Relaxed structures from a DFT study of the etch step *TiF + HF(g) → *TiF-F + H (on 1 O) (HF splitting its H-F bond; once the site has reacted with 1 HF) on bare anatase TiO2(101)

They can include metastable forms and reference structures, such as a clean host or a free molecule. Learned potentials proposed many of the starting structures, and made any amorphous part.

A slab (F2H2O96Ti48), relaxed in r2SCAN+rVV10 with the first 36 atoms held:
148
Lattice="11.3252 0 0 0 10.2475 0 0 0 27.5" pbc="T T F"
O 3.773 1.525 6
O 7.548 1.525 6
O 11.323 1.525 6
O 1.885 6.649 6
O 5.661 6.649 6
O 9.436 6.649 6
O 1.886 3.627 6.66
O 5.661 3.627 6.66
O 9.436 3.627 6.66
O 3.773 8.751 6.66
O 7.548 8.751 6.66
O 11.323 8.751 6.66
Ti 3.774 3.12 6.878
Ti 7.549 3.12 6.878
Ti 11.324 3.12 6.878
Ti 1.886 8.243 6.878
Ti 5.661 8.243 6.878
Ti 9.436 8.243 6.878
Ti 3.773 0.345 7.408
Ti 7.548 0.345 7.408
Ti 11.323 0.345 7.408
O 3.773 5.083 7.402
O 7.548 5.083 7.402
O 11.323 5.083 7.402
Ti 1.885 5.469 7.408
Ti 5.66 5.469 7.408
Ti 9.435 5.469 7.408
O 1.886 10.207 7.402
O 5.661 10.207 7.402
O 9.436 10.207 7.402
O 3.773 2.171 8.378
O 7.549 2.171 8.378
O 11.324 2.171 8.378
O 1.886 7.295 8.378
O 5.661 7.295 8.378
O 9.436 7.295 8.378
O 3.774 10.17 9.447
O 1.885 5.034 9.463
O 5.661 5.035 9.456
O 9.437 5.038 9.456
O 7.551 10.167 9.451
O 11.321 10.168 9.451
Ti 3.772 1.684 10.304
Ti 7.549 1.672 10.32
Ti 11.323 1.672 10.32
Ti 1.88 6.77 10.315
Ti 5.668 6.785 10.318
Ti 9.438 6.792 10.323
O 1.887 2.073 10.374
O 5.66 2.072 10.37
O 9.436 2.073 10.373
O 3.773 7.188 10.369
O 7.549 7.191 10.371
O 11.324 7.189 10.372
O 1.885 8.69 10.927
O 5.663 8.688 10.933
O 9.437 8.688 10.939
O 3.773 3.564 10.955
O 7.548 3.564 10.955
O 11.323 3.564 10.958
Ti 1.883 3.941 11.04
Ti 5.662 3.947 11.012
Ti 9.436 3.954 11.003
Ti 0.003 9.073 10.99
Ti 3.769 9.055 10.972
Ti 7.548 9.074 10.991
O 0.003 0.613 11.844
O 3.769 0.621 11.839
O 7.543 0.614 11.843
O 5.667 5.731 11.845
O 9.435 5.737 11.848
O 1.881 5.734 11.851
O 3.769 8.664 12.931
O 1.89 3.525 13
O 5.656 3.525 12.985
O 9.439 3.538 12.974
O 0.004 8.663 12.955
O 7.553 8.665 12.959
Ti 3.769 0.246 13.74
Ti 7.547 0.206 13.808
Ti 11.32 0.207 13.806
Ti 1.873 5.285 13.813
Ti 5.677 5.306 13.809
Ti 9.438 5.322 13.822
O 3.773 5.697 13.848
O 1.889 0.597 13.882
O 5.655 0.599 13.867
O 9.435 0.589 13.865
O 7.552 5.703 13.868
O 11.322 5.705 13.865
O 7.552 2.083 14.433
O 11.318 2.079 14.448
O 1.887 7.2 14.433
O 5.666 7.202 14.404
O 9.435 7.205 14.43
Ti 3.77 7.56 14.421
O 3.774 2.069 14.508
Ti 9.434 2.483 14.504
Ti 0.004 7.605 14.48
Ti 7.547 7.61 14.486
Ti 1.875 2.457 14.62
Ti 5.665 2.475 14.552
O 3.775 9.35 15.291
O 7.534 9.367 15.347
O 11.318 9.365 15.34
O 9.434 4.242 15.365
O 1.88 4.262 15.376
O 5.659 4.255 15.363
O 3.822 7.133 16.403
O 7.543 7.129 16.435
O 11.309 7.131 16.428
O 1.795 2.038 16.517
O 5.776 2.031 16.489
O 9.426 2.003 16.454
Ti 3.753 9.117 17.159
Ti 1.854 3.812 17.398
Ti 5.684 3.831 17.396
Ti 9.434 3.841 17.415
O 7.545 4.242 17.421
O 11.315 4.237 17.419
O 3.769 4.266 17.364
Ti 7.534 8.969 17.396
Ti 11.323 8.976 17.377
O 5.649 9.333 17.411
O 1.873 9.355 17.357
O 9.431 9.365 17.379
O 3.775 0.681 17.704
Ti 3.776 6.132 17.848
Ti 0.001 6.2 17.935
Ti 7.549 6.2 17.944
Ti 5.657 1.069 18.049
Ti 9.424 1.059 17.959
O 1.893 5.714 18.142
O 7.544 0.55 18.192
O 11.31 0.554 18.198
Ti 1.867 1.05 18.181
O 5.643 5.718 18.154
O 9.435 5.693 18.159
O 5.624 2.718 18.832
O 9.429 2.672 18.821
O 0.023 7.804 18.8
O 3.663 7.849 18.816
O 7.558 7.798 18.81
O 1.891 2.735 18.865
H 2.952 8.089 19.426
F 2.497 0.277 19.843
H 3.917 0.33 19.999
F 4.914 0.343 19.985

A slab (F2H2O96Ti48), relaxed in r2SCAN+rVV10 with the first 36 atoms held:
148
Lattice="11.3252 0 0 0 10.2475 0 0 0 27.5" pbc="T T F"
O 3.773 1.525 6
O 7.548 1.525 6
O 11.323 1.525 6
O 1.885 6.649 6
O 5.661 6.649 6
O 9.436 6.649 6
O 1.886 3.627 6.66
O 5.661 3.627 6.66
O 9.436 3.627 6.66
O 3.773 8.751 6.66
O 7.548 8.751 6.66
O 11.323 8.751 6.66
Ti 3.774 3.12 6.878
Ti 7.549 3.12 6.878
Ti 11.324 3.12 6.878
Ti 1.886 8.243 6.878
Ti 5.661 8.243 6.878
Ti 9.436 8.243 6.878
Ti 3.773 0.345 7.408
Ti 7.548 0.345 7.408
Ti 11.323 0.345 7.408
O 3.773 5.083 7.402
O 7.548 5.083 7.402
O 11.323 5.083 7.402
Ti 1.885 5.469 7.408
Ti 5.66 5.469 7.408
Ti 9.435 5.469 7.408
O 1.886 10.207 7.402
O 5.661 10.207 7.402
O 9.436 10.207 7.402
O 3.773 2.171 8.378
O 7.549 2.171 8.378
O 11.324 2.171 8.378
O 1.886 7.295 8.378
O 5.661 7.295 8.378
O 9.436 7.295 8.378
O 5.66 5.041 9.449
O 9.438 5.04 9.45
O 1.885 5.038 9.463
O -0.001 10.165 9.452
O 3.774 10.162 9.459
O 7.548 10.164 9.451
Ti 3.772 1.669 10.311
Ti 7.55 1.67 10.32
Ti 11.322 1.669 10.32
Ti 1.884 6.769 10.308
Ti 5.663 6.797 10.318
Ti 9.439 6.796 10.32
O 1.888 2.066 10.378
O 5.659 2.066 10.372
O 9.436 2.07 10.372
O 0.001 7.192 10.372
O 3.772 7.194 10.37
O 7.548 7.195 10.368
O 3.774 3.562 10.938
O 7.547 3.565 10.942
O 11.324 3.564 10.947
O 1.887 8.689 10.944
O 5.66 8.687 10.949
O 9.438 8.688 10.945
Ti 1.886 3.931 11.045
Ti 5.659 3.95 10.988
Ti 9.436 3.953 10.993
Ti 0.006 9.072 10.994
Ti 3.764 9.059 11.001
Ti 7.549 9.073 10.992
O 0.004 0.614 11.844
O 7.548 0.611 11.842
O 5.657 5.737 11.841
O 9.435 5.737 11.839
O 3.766 0.61 11.853
O 1.895 5.739 11.852
O 1.892 3.529 12.988
O 5.647 3.536 12.951
O 9.442 3.541 12.96
O 0.008 8.663 12.959
O 3.77 8.652 12.984
O 7.546 8.661 12.961
Ti 3.768 0.215 13.771
Ti 7.549 0.201 13.807
Ti 11.319 0.205 13.807
Ti 1.88 5.289 13.786
Ti 5.673 5.33 13.802
Ti 9.441 5.329 13.809
O 0.003 5.718 13.848
O 1.889 0.582 13.893
O 5.655 0.585 13.859
O 9.435 0.585 13.864
O 3.772 5.708 13.881
O 7.551 5.714 13.851
O 7.55 2.085 14.404
O 11.319 2.077 14.442
O 5.663 7.197 14.445
O 9.436 7.207 14.425
O 3.773 2.072 14.471
Ti 5.662 2.481 14.476
Ti 9.434 2.486 14.488
O 1.891 7.199 14.473
Ti 0.008 7.603 14.485
Ti 3.766 7.568 14.512
Ti 7.553 7.609 14.49
Ti 1.879 2.432 14.633
O 5.684 4.24 15.332
O 9.44 4.249 15.347
O 0 9.371 15.345
O 7.543 9.368 15.349
O 1.859 4.257 15.353
O 3.776 9.368 15.362
O 5.726 2.01 16.417
O 9.407 2.012 16.433
O 7.555 7.126 16.438
O 11.279 7.145 16.42
O 1.836 2.042 16.518
O 3.822 7.149 16.51
Ti 1.838 3.814 17.299
O 3.773 4.297 17.263
Ti 3.739 9.068 17.255
Ti 5.678 3.849 17.361
Ti 9.428 3.836 17.397
O 7.542 4.232 17.379
O 11.308 4.214 17.409
Ti 0.003 9.009 17.373
Ti 7.542 8.956 17.397
O 5.66 9.341 17.399
O 1.895 9.411 17.377
O 9.434 9.359 17.384
Ti 5.69 1.073 17.924
Ti 9.433 1.064 17.937
Ti 7.548 6.188 17.945
Ti 11.311 6.214 17.922
Ti 3.752 6.074 17.956
O 3.814 0.59 18.066
O 11.299 0.598 18.133
O 1.855 5.72 18.061
O 7.548 0.547 18.18
O 5.66 5.683 18.157
O 9.427 5.681 18.161
Ti 1.901 1.053 18.331
O 5.618 2.687 18.778
O 9.414 2.672 18.807
O 0.034 7.816 18.784
O 7.547 7.788 18.812
O 2.068 2.823 18.868
O 3.668 7.836 18.893
H 3.077 8.107 19.606
H 3.049 3.996 19.694
F 3.538 4.795 19.92
F 1.95 0.3 19.953

A slab (F2H2O96Ti48), relaxed in r2SCAN+rVV10 with the first 36 atoms held:
148
Lattice="11.3252 0 0 0 10.2475 0 0 0 27.5" pbc="T T F"
O 3.773 1.525 6
O 7.548 1.525 6
O 11.323 1.525 6
O 1.885 6.649 6
O 5.661 6.649 6
O 9.436 6.649 6
O 1.886 3.627 6.66
O 5.661 3.627 6.66
O 9.436 3.627 6.66
O 3.773 8.751 6.66
O 7.548 8.751 6.66
O 11.323 8.751 6.66
Ti 3.774 3.12 6.878
Ti 7.549 3.12 6.878
Ti 11.324 3.12 6.878
Ti 1.886 8.243 6.878
Ti 5.661 8.243 6.878
Ti 9.436 8.243 6.878
Ti 3.773 0.345 7.408
Ti 7.548 0.345 7.408
Ti 11.323 0.345 7.408
O 3.773 5.083 7.402
O 7.548 5.083 7.402
O 11.323 5.083 7.402
Ti 1.885 5.469 7.408
Ti 5.66 5.469 7.408
Ti 9.435 5.469 7.408
O 1.886 10.207 7.402
O 5.661 10.207 7.402
O 9.436 10.207 7.402
O 3.773 2.171 8.378
O 7.549 2.171 8.378
O 11.324 2.171 8.378
O 1.886 7.295 8.378
O 5.661 7.295 8.378
O 9.436 7.295 8.378
O 3.775 10.169 9.448
O 7.548 10.169 9.447
O 11.323 10.171 9.447
O 1.885 5.032 9.468
O 5.661 5.036 9.454
O 9.438 5.033 9.462
Ti 3.771 1.684 10.307
Ti 7.55 1.675 10.318
Ti 11.323 1.678 10.313
Ti 1.885 6.758 10.314
Ti 5.664 6.792 10.321
Ti 9.437 6.78 10.323
O 1.886 2.073 10.378
O 5.66 2.073 10.372
O 9.437 2.074 10.375
O -0.001 7.184 10.371
O 3.773 7.189 10.369
O 7.549 7.188 10.369
O 1.886 8.69 10.924
O 5.661 8.687 10.933
O 9.437 8.687 10.924
O 3.774 3.563 10.958
O 7.549 3.564 10.96
O 11.323 3.563 10.966
Ti 5.662 3.954 11
Ti 9.436 3.951 11.022
Ti 0.004 9.062 10.977
Ti 3.763 9.059 10.974
Ti 7.552 9.07 10.981
Ti 1.884 3.938 11.066
O 0.001 0.615 11.841
O 3.763 0.617 11.839
O 7.552 0.612 11.838
O 5.659 5.735 11.845
O 1.889 5.737 11.857
O 9.433 5.732 11.853
O -0.001 8.659 12.932
O 3.768 8.665 12.945
O 7.559 8.66 12.942
O 1.886 3.53 13.01
O 5.659 3.536 12.974
O 9.441 3.527 12.999
Ti 3.764 0.243 13.747
Ti 7.547 0.21 13.792
Ti 11.321 0.225 13.771
O 5.656 0.604 13.846
Ti 1.88 5.267 13.822
Ti 5.672 5.321 13.82
Ti 9.437 5.301 13.834
O 1.886 0.597 13.889
O 9.436 0.591 13.876
O 3.772 5.701 13.87
O 7.551 5.697 13.864
O 11.323 5.697 13.858
O 7.549 2.078 14.443
O 1.89 7.205 14.424
O 5.662 7.202 14.41
O 9.437 7.199 14.429
Ti 0.006 7.587 14.443
Ti 3.761 7.575 14.441
O 3.775 2.077 14.474
O 11.318 2.067 14.492
Ti 5.662 2.484 14.502
Ti 7.552 7.606 14.466
Ti 9.432 2.473 14.56
Ti 1.88 2.444 14.682
O 0.004 9.349 15.299
O 3.786 9.37 15.319
O 7.516 9.358 15.32
O 9.437 4.246 15.388
O 1.865 4.269 15.396
O 5.659 4.251 15.367
O 5.71 2.022 16.444
O 0.019 7.124 16.411
O 3.802 7.143 16.437
O 7.536 7.118 16.417
O 1.892 2.047 16.536
O 9.388 2.013 16.507
Ti 3.741 9.094 17.203
Ti 11.312 9.029 17.254
O 1.89 9.362 17.315
O 9.42 9.382 17.262
Ti 1.84 3.789 17.42
Ti 5.674 3.842 17.41
Ti 9.438 3.82 17.441
O 7.537 4.226 17.444
O 3.752 4.273 17.396
Ti 7.547 8.966 17.353
O 5.659 9.344 17.36
O 11.311 4.253 17.451
Ti 5.684 1.06 17.937
Ti 3.746 6.128 17.878
Ti 7.549 6.201 17.933
Ti 11.31 6.244 17.942
O 11.314 0.583 18.027
Ti 9.427 1.038 18.045
O 3.804 0.575 18.053
O 7.535 0.537 18.177
O 1.873 5.744 18.177
O 5.636 5.707 18.163
O 9.427 5.704 18.153
Ti 1.87 1.001 18.325
O 5.631 2.668 18.811
O 7.575 7.806 18.785
O 11.207 7.892 18.772
O 1.876 2.726 18.899
O 9.443 2.669 18.865
O 3.688 7.851 18.852
H 3.054 8.144 19.52
H 10.179 9.126 19.704
F 1.923 0.133 19.899
F 9.673 9.901 19.935

A slab (F2H2O96Ti48), relaxed in r2SCAN+rVV10 with the first 36 atoms held:
148
Lattice="11.3252 0 0 0 10.2475 0 0 0 27.5" pbc="T T F"
O 3.773 1.525 6
O 7.548 1.525 6
O 11.323 1.525 6
O 1.885 6.649 6
O 5.661 6.649 6
O 9.436 6.649 6
O 1.886 3.627 6.66
O 5.661 3.627 6.66
O 9.436 3.627 6.66
O 3.773 8.751 6.66
O 7.548 8.751 6.66
O 11.323 8.751 6.66
Ti 3.774 3.12 6.878
Ti 7.549 3.12 6.878
Ti 11.324 3.12 6.878
Ti 1.886 8.243 6.878
Ti 5.661 8.243 6.878
Ti 9.436 8.243 6.878
Ti 3.773 0.345 7.408
Ti 7.548 0.345 7.408
Ti 11.323 0.345 7.408
O 3.773 5.083 7.402
O 7.548 5.083 7.402
O 11.323 5.083 7.402
Ti 1.885 5.469 7.408
Ti 5.66 5.469 7.408
Ti 9.435 5.469 7.408
O 1.886 10.207 7.402
O 5.661 10.207 7.402
O 9.436 10.207 7.402
O 3.773 2.171 8.378
O 7.549 2.171 8.378
O 11.324 2.171 8.378
O 1.886 7.295 8.378
O 5.661 7.295 8.378
O 9.436 7.295 8.378
O 7.549 10.165 9.449
O 1.885 5.035 9.466
O 5.66 5.038 9.451
O 9.438 5.038 9.451
O 3.774 10.167 9.452
O 11.323 10.167 9.451
Ti -0.001 1.672 10.319
Ti 3.771 1.677 10.312
Ti 7.549 1.671 10.32
Ti 1.884 6.76 10.313
Ti 5.662 6.794 10.321
Ti 9.439 6.793 10.321
O 1.887 2.068 10.378
O 5.66 2.069 10.371
O 9.436 2.069 10.372
O 0 7.189 10.372
O 3.772 7.19 10.37
O 7.549 7.192 10.368
O 3.774 3.562 10.949
O 7.548 3.564 10.946
O 1.886 8.69 10.934
O 5.66 8.687 10.94
O 9.438 8.687 10.939
O 11.323 3.563 10.951
Ti 5.661 3.951 10.992
Ti 9.437 3.952 10.994
Ti 0.008 9.069 10.986
Ti 3.764 9.061 10.982
Ti 7.55 9.072 10.986
Ti 1.885 3.935 11.059
O 0.005 0.612 11.847
O 3.765 0.613 11.846
O 7.547 0.609 11.841
O 5.662 5.733 11.843
O 9.434 5.733 11.843
O 1.888 5.737 11.855
O 1.887 3.526 12.998
O 5.654 3.53 12.962
O 9.442 3.531 12.964
O 0.005 8.658 12.953
O 3.768 8.659 12.956
O 7.55 8.656 12.952
Ti -0.001 0.205 13.798
Ti 3.765 0.225 13.766
Ti 7.548 0.195 13.803
Ti 1.881 5.262 13.811
Ti 5.67 5.316 13.811
Ti 9.438 5.315 13.813
O 1.886 0.577 13.896
O 5.657 0.581 13.86
O 9.437 0.579 13.863
O 0 5.698 13.857
O 3.772 5.7 13.863
O 7.55 5.695 13.86
O 7.548 2.076 14.415
O 1.888 7.197 14.446
O 5.664 7.195 14.417
O 9.435 7.195 14.42
O 3.775 2.068 14.465
O 11.32 2.067 14.461
Ti 5.663 2.475 14.488
Ti 9.435 2.475 14.49
Ti 0.01 7.587 14.465
Ti 3.762 7.569 14.454
Ti 7.551 7.599 14.476
Ti 1.881 2.432 14.671
O 11.319 9.348 15.342
O 3.775 9.358 15.343
O 7.542 9.351 15.341
O 5.662 4.233 15.353
O 9.438 4.234 15.355
O 1.88 4.253 15.38
O 5.714 1.994 16.433
O 9.397 1.994 16.434
O 3.818 7.124 16.43
O 7.545 7.102 16.427
O 11.293 7.11 16.415
O 1.875 2.018 16.521
Ti 3.734 9.065 17.244
Ti 11.314 8.989 17.332
Ti 1.866 3.763 17.394
Ti 5.678 3.813 17.394
Ti 9.436 3.817 17.398
O 3.773 4.228 17.379
O 7.545 4.208 17.403
O 11.318 4.215 17.408
Ti 7.535 8.928 17.383
O 5.659 9.322 17.378
O 9.426 9.325 17.368
O 1.884 9.353 17.36
Ti 5.685 1.041 17.932
Ti 9.417 1.042 17.935
Ti 3.766 6.105 17.864
Ti 0.002 6.165 17.903
Ti 7.55 6.166 17.934
O 11.281 0.546 18.109
O 3.804 0.56 18.063
O 1.891 5.7 18.119
O 5.651 5.668 18.15
O 9.436 5.67 18.145
O 7.546 0.516 18.178
Ti 1.866 0.995 18.345
O 5.653 2.645 18.802
O 9.432 2.645 18.805
O 0.039 7.789 18.793
O 3.712 7.793 18.838
O 7.543 7.764 18.802
O 1.884 2.729 18.885
H 3.067 7.925 19.578
F 1.918 0.229 19.947
H 1.051 7.855 19.973
F 1.787 7.728 20.588
